Relaxed structures from a DFT study of the asymmetric 78.6° tilt grain boundary about [110], (0 0 1)/(-7 7 2) in bcc Mo

They can include metastable forms and reference structures, such as a clean host or a free molecule. Learned potentials proposed many of the starting structures, and made any amorphous part.

A form of the boundary (Mo308), relaxed in r2SCAN:
308
Lattice="4.4559 0 0.0011 0 22.3902 -0.0156 0.0072 -0.5367 48.7877" pbc="T T T"
Mo 2.229 14.548 0.738
Mo 0.001 16.786 0.733
Mo 2.229 19.027 0.745
Mo 2.228 1.124 0.795
Mo 0 3.368 0.822
Mo 2.227 5.606 0.842
Mo 4.455 7.841 0.839
Mo 2.227 10.076 0.806
Mo 0 12.311 0.769
Mo 0 21.269 0.772
Mo 2.228 12.311 2.348
Mo 0 14.546 2.31
Mo 2.229 16.787 2.305
Mo 0.001 19.029 2.314
Mo 2.229 21.271 2.344
Mo 0 1.128 2.356
Mo 2.228 3.374 2.394
Mo 4.456 5.612 2.414
Mo 2.227 7.846 2.42
Mo 4.456 10.078 2.387
Mo 2.229 1.129 3.927
Mo 0.001 12.306 3.921
Mo 2.229 14.544 3.881
Mo 0.002 16.787 3.871
Mo 2.229 19.03 3.878
Mo 0.001 21.273 3.903
Mo 0.001 3.377 3.967
Mo 2.229 5.615 4.002
Mo 0 7.843 4.004
Mo 2.229 10.071 3.965
Mo 0.001 14.545 5.447
Mo 2.229 16.785 5.441
Mo 4.456 1.126 5.476
Mo 2.228 3.382 5.532
Mo 2.229 12.312 5.496
Mo 0.001 19.028 5.453
Mo 2.228 21.268 5.487
Mo 4.456 5.624 5.576
Mo 2.229 7.847 5.599
Mo 0.001 10.077 5.552
Mo 2.228 1.113 7.037
Mo 2.229 14.55 7.02
Mo 0.002 16.79 6.996
Mo 2.23 19.024 7.004
Mo 4.456 21.252 7.037
Mo 0.001 3.379 7.108
Mo 2.229 10.079 7.132
Mo 0.001 12.311 7.073
Mo 2.229 5.625 7.185
Mo 0.001 7.852 7.189
Mo 0.002 1.09 8.542
Mo 2.229 3.367 8.647
Mo 2.229 12.344 8.648
Mo 0.001 14.573 8.57
Mo 2.229 16.787 8.569
Mo 4.457 18.996 8.602
Mo 2.229 21.223 8.643
Mo 0.001 5.627 8.748
Mo 0.001 10.1 8.73
Mo 2.229 7.86 8.803
Mo 2.229 1.029 10.088
Mo 0.001 16.769 10.099
Mo 2.229 18.964 10.087
Mo 4.457 3.373 10.218
Mo 0.002 12.397 10.211
Mo 2.23 14.605 10.158
Mo 0.002 21.085 10.209
Mo 2.229 10.15 10.272
Mo 2.228 5.632 10.396
Mo 0.001 7.901 10.399
Mo 4.456 1.082 11.425
Mo 2.23 3.171 11.663
Mo 4.457 14.7 11.67
Mo 2.228 16.889 11.738
Mo 2.23 12.527 11.759
Mo 0.001 5.607 11.892
Mo 0.002 10.271 11.871
Mo 2.231 8.026 12.012
Mo 4.456 18.601 12.061
Mo 2.225 20.045 12.479
Mo 4.454 21.5 12.99
Mo 2.225 0.705 13.23
Mo 2.229 10.552 13.292
Mo 4.455 12.742 13.339
Mo 2.226 14.745 13.509
Mo 4.454 8.19 13.608
Mo 4.455 2.278 13.666
Mo 4.455 16.284 13.878
Mo 2.227 3.746 14.08
Mo 2.226 17.856 14.23
Mo 2.228 6.593 14.316
Mo 4.456 5.222 14.417
Mo 4.453 19.384 14.635
Mo 2.226 20.918 15.035
Mo 2.23 9.111 15.233
Mo 4.457 10.853 15.191
Mo 4.456 0.072 15.409
Mo 2.228 12.546 15.386
Mo 4.455 14.135 15.71
Mo 2.229 1.595 15.772
Mo 2.226 15.72 16.057
Mo 4.456 3.094 16.16
Mo 4.455 17.278 16.399
Mo 2.229 4.627 16.491
Mo 4.455 6.155 16.751
Mo 2.228 18.831 16.782
Mo 2.228 7.574 17.121
Mo 4.457 20.365 17.173
Mo 4.458 9.115 17.274
Mo 2.228 10.667 17.454
Mo 2.23 21.911 17.538
Mo 4.458 12.197 17.66
Mo 0.003 1.061 17.915
Mo 2.231 13.744 17.938
Mo 2.231 2.589 18.284
Mo 0.003 15.274 18.263
Mo 0.003 4.127 18.621
Mo 2.231 16.813 18.604
Mo 2.231 5.652 18.949
Mo 0.003 18.354 18.963
Mo 0.003 7.189 19.237
Mo 2.233 19.897 19.33
Mo 2.231 8.737 19.512
Mo 0.003 10.269 19.695
Mo 0.005 21.437 19.701
Mo 2.232 11.804 19.926
Mo 2.234 0.584 20.072
Mo 0.004 13.323 20.187
Mo 0.006 2.123 20.428
Mo 2.233 14.855 20.487
Mo 2.234 3.664 20.772
Mo 0.006 16.384 20.81
Mo 0.006 5.209 21.102
Mo 2.235 17.918 21.157
Mo 2.234 6.753 21.41
Mo 0.007 19.456 21.507
Mo 0.006 8.291 21.672
Mo 2.234 9.834 21.921
Mo 2.236 20.993 21.867
Mo 0.008 0.143 22.227
Mo 0.007 11.364 22.17
Mo 2.235 12.893 22.426
Mo 2.236 1.684 22.586
Mo 0.008 14.424 22.708
Mo 0.008 3.225 22.935
Mo 2.236 15.954 23.017
Mo 2.237 4.764 23.267
Mo 0.008 17.49 23.341
Mo 0.009 6.303 23.579
Mo 2.237 19.027 23.683
Mo 2.237 7.842 23.868
Mo 0.01 20.565 24.035
Mo 0.009 9.378 24.138
Mo 2.238 10.91 24.394
Mo 2.238 22.105 24.378
Mo 0.01 12.441 24.648
Mo 0.01 1.254 24.751
Mo 2.239 13.977 24.919
Mo 2.238 2.793 25.105
Mo 0.011 15.516 25.207
Mo 0.011 4.329 25.445
Mo 2.239 17.055 25.52
Mo 2.24 5.865 25.77
Mo 0.012 18.594 25.851
Mo 0.012 7.396 26.078
Mo 2.24 20.136 26.201
Mo 2.241 8.926 26.362
Mo 0.013 10.455 26.617
Mo 0.011 21.677 26.559
Mo 2.24 0.826 26.92
Mo 2.241 11.986 26.866
Mo 0.014 13.528 27.114
Mo 0.013 2.364 27.279
Mo 2.241 15.067 27.377
Mo 2.241 3.902 27.63
Mo 0.014 16.61 27.684
Mo 0.014 5.436 27.976
Mo 2.242 18.155 28.015
Mo 2.243 6.965 28.301
Mo 0.014 19.697 28.358
Mo 0.015 8.496 28.599
Mo 2.242 21.236 28.716
Mo 2.244 10.016 28.861
Mo 0.014 0.382 29.085
Mo 0.016 11.551 29.092
Mo 2.245 13.083 29.275
Mo 2.243 1.922 29.458
Mo 0.016 14.63 29.549
Mo 0.016 3.465 29.823
Mo 2.245 16.168 29.839
Mo 2.245 5.006 30.184
Mo 0.016 17.692 30.166
Mo 0.017 6.545 30.523
Mo 2.244 19.23 30.504
Mo 2.245 8.076 30.849
Mo 0.017 20.758 30.871
Mo 0.018 9.622 31.128
Mo 2.246 -0.092 31.249
Mo 2.247 11.153 31.333
Mo 0.018 12.704 31.513
Mo 0.019 1.455 31.615
Mo 2.247 14.246 31.667
Mo 2.248 2.989 32.006
Mo 0.021 15.665 32.036
Mo 2.246 17.192 32.296
Mo 0.021 4.542 32.388
Mo 0.02 18.725 32.627
Mo 2.25 6.099 32.73
Mo 2.247 20.225 33.015
Mo 0.02 7.685 33.077
Mo 2.248 9.274 33.401
Mo 0.02 21.747 33.379
Mo 0.019 10.966 33.596
Mo 2.245 12.708 33.554
Mo 2.249 0.901 33.753
Mo 0.022 2.436 34.153
Mo 0.02 16.597 34.37
Mo 2.247 15.226 34.471
Mo 2.249 3.963 34.557
Mo 2.248 18.073 34.707
Mo 0.021 5.535 34.909
Mo 0.021 19.542 35.121
Mo 0.021 13.63 35.179
Mo 2.25 7.075 35.279
Mo 0.021 9.077 35.448
Mo 2.247 11.267 35.495
Mo 2.251 21.115 35.558
Mo 0.022 0.319 35.797
Mo 2.251 1.774 36.308
Mo 0.02 3.219 36.727
Mo 2.245 13.793 36.775
Mo 0.018 11.548 36.916
Mo 0.018 16.212 36.894
Mo 2.247 4.93 37.05
Mo 2.246 9.293 37.028
Mo 0.019 7.12 37.117
Mo 2.246 18.648 37.124
Mo 0.019 20.738 37.362
Mo 0.018 13.919 38.388
Mo 2.247 16.187 38.392
Mo 2.247 11.669 38.515
Mo 0.018 0.734 38.578
Mo 2.246 7.214 38.63
Mo 0.017 9.422 38.575
Mo 0.019 18.446 38.569
Mo 2.246 2.856 38.7
Mo 0.018 5.05 38.687
Mo 2.247 20.791 38.7
Mo 2.247 13.96 39.984
Mo 0.018 16.193 40.038
Mo 2.247 0.596 40.145
Mo 2.246 9.475 40.139
Mo 0.018 11.72 40.056
Mo 2.246 18.452 40.141
Mo 0.019 2.824 40.185
Mo 2.246 5.032 40.219
Mo 0.018 7.246 40.216
Mo 0.018 20.729 40.244
Mo 0.019 13.967 41.598
Mo 2.247 16.194 41.602
Mo 0.019 9.509 41.714
Mo 2.246 11.74 41.655
Mo 0.019 18.44 41.678
Mo 0.019 0.567 41.751
Mo 2.246 2.796 41.784
Mo 0.018 5.029 41.79
Mo 2.246 7.27 41.767
Mo 2.247 20.706 41.751
Mo 0.019 11.742 43.234
Mo 2.247 13.972 43.188
Mo 0.019 16.195 43.212
Mo 2.247 0.551 43.301
Mo 0.018 2.792 43.333
Mo 2.247 5.034 43.346
Mo 0.019 7.274 43.339
Mo 2.247 9.508 43.291
Mo 2.248 18.437 43.255
Mo 0.02 20.693 43.311
Mo 2.247 11.748 44.822
Mo 0.019 13.976 44.782
Mo 2.247 16.204 44.785
Mo 0.019 18.443 44.82
Mo 0.019 0.546 44.883
Mo 2.247 2.79 44.909
Mo 0.018 5.032 44.915
Mo 2.247 7.276 44.906
Mo 0.019 9.513 44.866
Mo 2.247 20.691 44.861
Mo 2.247 0.549 46.444
Mo 2.247 9.509 46.439
Mo 0.02 11.742 46.4
Mo 2.248 13.974 46.367
Mo 0.02 16.208 46.373
Mo 2.248 18.445 46.393
Mo 0.019 20.692 46.43
Mo 0.019 2.791 46.472
Mo 2.247 5.032 46.482
Mo 0.019 7.273 46.476
Mo 0.021 13.979 47.948
Mo 2.248 16.214 47.945
Mo 0.02 0.55 48.015
Mo 2.247 2.793 48.043
Mo 2.247 7.271 48.05
Mo 0.019 9.508 48.017
Mo 2.248 11.744 47.982
Mo 0.02 18.451 47.964
Mo 2.247 20.695 47.993
Mo 0.019 5.033 48.053

A form of the boundary (Mo322), relaxed in r2SCAN:
322
Lattice="4.4559 0 0.001 0 22.3902 0.0094 2.2316 -5.2587 50.939" pbc="T T T"
Mo 2.228 14.555 0.748
Mo 4.456 16.791 0.738
Mo 2.227 19.03 0.741
Mo 2.228 1.126 0.807
Mo 4.456 3.366 0.839
Mo 2.228 5.603 0.846
Mo 4.456 7.838 0.831
Mo 2.227 10.076 0.802
Mo 4.455 12.316 0.774
Mo 4.455 21.273 0.769
Mo 2.228 12.311 2.34
Mo 4.456 14.55 2.317
Mo 2.227 16.787 2.302
Mo 4.455 19.026 2.307
Mo 2.227 21.272 2.327
Mo 4.456 1.128 2.369
Mo 2.228 3.367 2.408
Mo 4.455 5.6 2.419
Mo 2.228 7.834 2.403
Mo 4.456 10.071 2.37
Mo 2.227 1.135 3.948
Mo 2.227 10.069 3.947
Mo 4.455 12.311 3.916
Mo 2.227 14.551 3.894
Mo 4.455 16.789 3.884
Mo 2.227 19.029 3.874
Mo 4.455 21.276 3.899
Mo 4.455 3.374 3.998
Mo 2.227 5.603 4.008
Mo 4.455 7.832 3.983
Mo 2.227 16.778 5.446
Mo 4.454 19.018 5.439
Mo 4.456 1.133 5.504
Mo 4.455 10.07 5.514
Mo 2.227 12.308 5.481
Mo 4.455 14.543 5.462
Mo 2.227 21.269 5.45
Mo 2.227 3.372 5.571
Mo 4.455 5.601 5.594
Mo 2.228 7.833 5.564
Mo 2.227 14.55 7.043
Mo 4.455 16.777 7.036
Mo 2.227 19.012 6.991
Mo 4.454 21.268 7.014
Mo 2.227 1.138 7.089
Mo 4.455 7.841 7.142
Mo 2.226 10.079 7.09
Mo 4.454 12.318 7.059
Mo 4.455 3.375 7.186
Mo 2.227 5.604 7.189
Mo 2.228 21.247 8.54
Mo 4.455 1.129 8.621
Mo 2.226 12.34 8.614
Mo 4.454 14.553 8.609
Mo 2.227 16.755 8.6
Mo 4.456 18.981 8.56
Mo 2.227 7.849 8.73
Mo 4.454 10.098 8.66
Mo 2.227 3.378 8.751
Mo 4.455 5.606 8.791
Mo 2.227 18.945 10.084
Mo 4.454 21.189 10.093
Mo 2.226 1.077 10.21
Mo 2.226 10.15 10.216
Mo 4.454 12.377 10.197
Mo 2.226 14.563 10.21
Mo 4.455 16.746 10.212
Mo 4.453 7.891 10.272
Mo 4.454 3.366 10.384
Mo 2.226 5.637 10.399
Mo 2.227 21.114 11.55
Mo 4.455 0.944 11.635
Mo 2.226 12.414 11.722
Mo 4.454 14.571 11.746
Mo 4.455 18.884 11.657
Mo 4.454 10.274 11.77
Mo 2.227 3.255 11.894
Mo 2.225 8.021 11.856
Mo 2.228 16.649 11.855
Mo 4.453 5.752 11.975
Mo 2.226 19.061 13.059
Mo 4.453 -1.31 13.223
Mo 4.452 8.294 13.274
Mo 2.224 10.438 13.339
Mo 4.451 12.544 13.467
Mo 2.223 0.333 13.579
Mo 2.224 5.984 13.586
Mo 2.223 14.223 13.772
Mo 4.449 1.727 14.034
Mo 4.447 15.71 14.159
Mo 2.221 3.19 14.449
Mo 4.449 4.546 14.393
Mo 2.219 17.172 14.68
Mo 4.448 18.827 14.935
Mo 2.225 8.659 15.226
Mo 4.456 7.013 15.31
Mo 4.453 10.4 15.342
Mo 2.221 20.373 15.353
Mo 2.223 11.992 15.648
Mo 4.451 -0.476 15.71
Mo 4.449 13.607 15.973
Mo 2.221 1.01 16.133
Mo 2.221 15.148 16.364
Mo 4.452 2.526 16.494
Mo 4.45 16.704 16.741
Mo 2.221 4.042 16.795
Mo 2.222 18.259 17.124
Mo 4.45 5.461 17.169
Mo 2.228 6.997 17.33
Mo 4.453 8.553 17.476
Mo 4.451 19.797 17.49
Mo 2.227 10.085 17.632
Mo 2.225 -1.054 17.859
Mo 4.454 11.626 17.903
Mo 2.226 13.155 18.206
Mo 4.453 0.47 18.252
Mo 2.226 2 18.616
Mo 4.454 14.699 18.558
Mo 2.226 16.234 18.926
Mo 4.454 3.526 18.969
Mo 2.226 5.068 19.266
Mo 4.455 17.782 19.278
Mo 4.456 6.621 19.539
Mo 2.227 8.159 19.7
Mo 2.227 19.318 19.655
Mo 4.457 9.703 19.907
Mo 4.456 -1.54 20.028
Mo 2.229 11.221 20.16
Mo 2.229 -0.006 20.404
Mo 4.457 12.749 20.451
Mo 4.457 1.532 20.759
Mo 2.229 14.275 20.775
Mo 2.229 3.077 21.103
Mo 4.458 15.807 21.119
Mo 4.457 4.626 21.418
Mo 2.23 17.343 21.474
Mo 2.23 6.173 21.675
Mo 4.459 18.876 21.838
Mo 4.459 7.724 21.92
Mo 2.232 -1.98 22.202
Mo 2.231 9.261 22.156
Mo 4.46 10.794 22.4
Mo 4.46 -0.444 22.57
Mo 2.232 12.324 22.678
Mo 2.232 1.096 22.924
Mo 4.461 13.853 22.99
Mo 4.461 2.635 23.262
Mo 2.233 15.384 23.321
Mo 2.233 4.177 23.574
Mo 4.461 16.917 23.664
Mo 4.461 5.723 23.856
Mo 2.234 18.45 24.019
Mo 2.234 7.264 24.123
Mo 4.462 -2.408 24.382
Mo 4.462 8.804 24.367
Mo 2.235 10.342 24.615
Mo 2.234 -0.872 24.743
Mo 4.463 11.878 24.892
Mo 4.463 0.663 25.093
Mo 2.236 13.417 25.187
Mo 2.235 2.199 25.435
Mo 4.464 14.954 25.506
Mo 4.463 3.736 25.754
Mo 2.236 16.49 25.848
Mo 2.236 5.275 26.048
Mo 4.465 18.025 26.198
Mo 4.464 6.811 26.326
Mo 2.237 8.349 26.574
Mo 2.237 19.561 26.559
Mo 4.465 9.889 26.818
Mo 4.465 -1.297 26.921
Mo 2.238 11.43 27.085
Mo 2.238 0.236 27.276
Mo 4.466 12.976 27.367
Mo 4.466 1.769 27.62
Mo 2.238 14.518 27.679
Mo 2.238 3.3 27.951
Mo 4.467 16.057 28.017
Mo 4.467 4.829 28.263
Mo 2.239 17.597 28.37
Mo 2.239 6.359 28.54
Mo 4.467 19.133 28.739
Mo 4.468 7.892 28.785
Mo 2.24 9.429 29.021
Mo 2.24 -1.723 29.102
Mo 4.469 10.98 29.266
Mo 4.469 -0.19 29.467
Mo 2.242 12.527 29.523
Mo 2.241 1.346 29.822
Mo 4.47 14.076 29.837
Mo 4.47 2.878 30.166
Mo 2.242 15.621 30.182
Mo 2.242 4.404 30.489
Mo 4.47 17.159 30.536
Mo 4.47 5.932 30.781
Mo 2.243 18.693 30.912
Mo 2.242 7.45 31.033
Mo 4.472 8.994 31.24
Mo 4.472 -2.165 31.286
Mo 2.243 10.532 31.402
Mo 2.244 -0.629 31.663
Mo 4.473 12.085 31.675
Mo 4.473 0.919 32.015
Mo 2.245 13.627 31.971
Mo 4.473 15.153 32.325
Mo 2.245 2.454 32.383
Mo 4.474 3.998 32.735
Mo 2.246 16.683 32.689
Mo 2.245 5.527 33.038
Mo 4.474 18.207 33.082
Mo 4.472 7.068 33.308
Mo 2.248 -2.644 33.45
Mo 2.246 8.6 33.465
Mo 4.471 10.156 33.611
Mo 4.477 -1.106 33.817
Mo 2.249 11.692 33.771
Mo 4.478 13.111 34.146
Mo 2.249 0.449 34.199
Mo 2.247 14.627 34.446
Mo 4.478 2.005 34.577
Mo 4.478 16.143 34.807
Mo 2.25 3.546 34.968
Mo 2.248 17.629 35.23
Mo 4.476 5.161 35.293
Mo 4.478 -3.22 35.588
Mo 2.246 6.753 35.599
Mo 2.243 10.14 35.63
Mo 4.474 8.494 35.715
Mo 2.251 -1.674 36.006
Mo 4.48 -0.019 36.261
Mo 2.25 12.607 36.547
Mo 4.478 13.963 36.491
Mo 2.252 1.443 36.782
Mo 2.25 15.426 36.907
Mo 4.476 2.93 37.169
Mo 4.475 11.169 37.354
Mo 4.476 16.82 37.362
Mo 2.249 4.609 37.474
Mo 4.475 6.715 37.602
Mo 2.247 8.859 37.667
Mo 2.246 18.463 37.718
Mo 4.473 -1.908 37.882
Mo 2.246 11.401 38.966
Mo 4.472 13.898 39.047
Mo 4.471 0.504 39.085
Mo 4.474 9.132 39.084
Mo 2.245 2.582 39.195
Mo 4.473 4.739 39.219
Mo 2.245 6.879 39.171
Mo 2.244 -1.731 39.284
Mo 2.244 16.209 39.306
Mo 4.472 -3.961 39.391
Mo 4.473 11.516 40.542
Mo 2.245 13.787 40.556
Mo 2.244 0.407 40.729
Mo 4.473 2.59 40.731
Mo 2.245 4.776 40.743
Mo 4.473 7.003 40.725
Mo 2.246 9.263 40.668
Mo 4.473 16.076 40.731
Mo 2.245 -4.036 40.848
Mo 4.472 -1.792 40.857
Mo 4.472 9.304 42.211
Mo 2.244 11.547 42.15
Mo 4.472 13.775 42.189
Mo 4.472 0.398 42.34
Mo 2.245 2.6 42.331
Mo 4.473 4.813 42.327
Mo 2.245 7.055 42.281
Mo 2.244 16.024 42.32
Mo 4.471 -4.094 42.4
Mo 2.243 -1.828 42.381
Mo 2.244 9.312 43.799
Mo 4.472 11.549 43.751
Mo 2.244 13.778 43.755
Mo 2.245 -4.115 43.927
Mo 4.472 -1.859 43.949
Mo 2.244 0.376 43.904
Mo 4.472 2.603 43.898
Mo 2.245 4.835 43.882
Mo 4.473 7.074 43.851
Mo 4.472 16.015 43.852
Mo 2.244 11.552 45.347
Mo 2.244 7.083 45.427
Mo 4.471 9.32 45.377
Mo 4.472 13.781 45.369
Mo 2.244 16.02 45.436
Mo 4.472 -4.116 45.49
Mo 2.245 -1.865 45.502
Mo 4.472 0.375 45.495
Mo 2.244 2.61 45.479
Mo 4.472 4.845 45.46
Mo 4.472 11.55 46.933
Mo 2.244 13.779 46.943
Mo 2.244 -4.123 47.042
Mo 4.472 2.602 47.046
Mo 2.244 4.842 47.024
Mo 4.472 7.084 46.994
Mo 2.244 9.321 46.957
Mo 4.472 16.018 46.993
Mo 4.472 -1.876 47.066
Mo 2.244 0.364 47.057
Mo 4.471 9.319 48.538
Mo 2.244 11.553 48.521
Mo 4.472 13.786 48.533
Mo 4.472 -4.119 48.614
Mo 2.244 -1.873 48.634
Mo 4.472 0.366 48.639
Mo 2.243 2.603 48.624
Mo 4.471 4.842 48.601
Mo 2.243 7.082 48.571
Mo 2.243 16.025 48.572
Mo 4.472 7.077 50.139
Mo 2.244 9.315 50.11
Mo 4.471 11.55 50.095
Mo 2.243 13.787 50.102
Mo 4.471 16.027 50.134
Mo 2.244 -4.12 50.172
Mo 4.472 -1.877 50.2
Mo 2.243 0.362 50.202
Mo 4.471 2.598 50.193
Mo 2.244 4.837 50.167
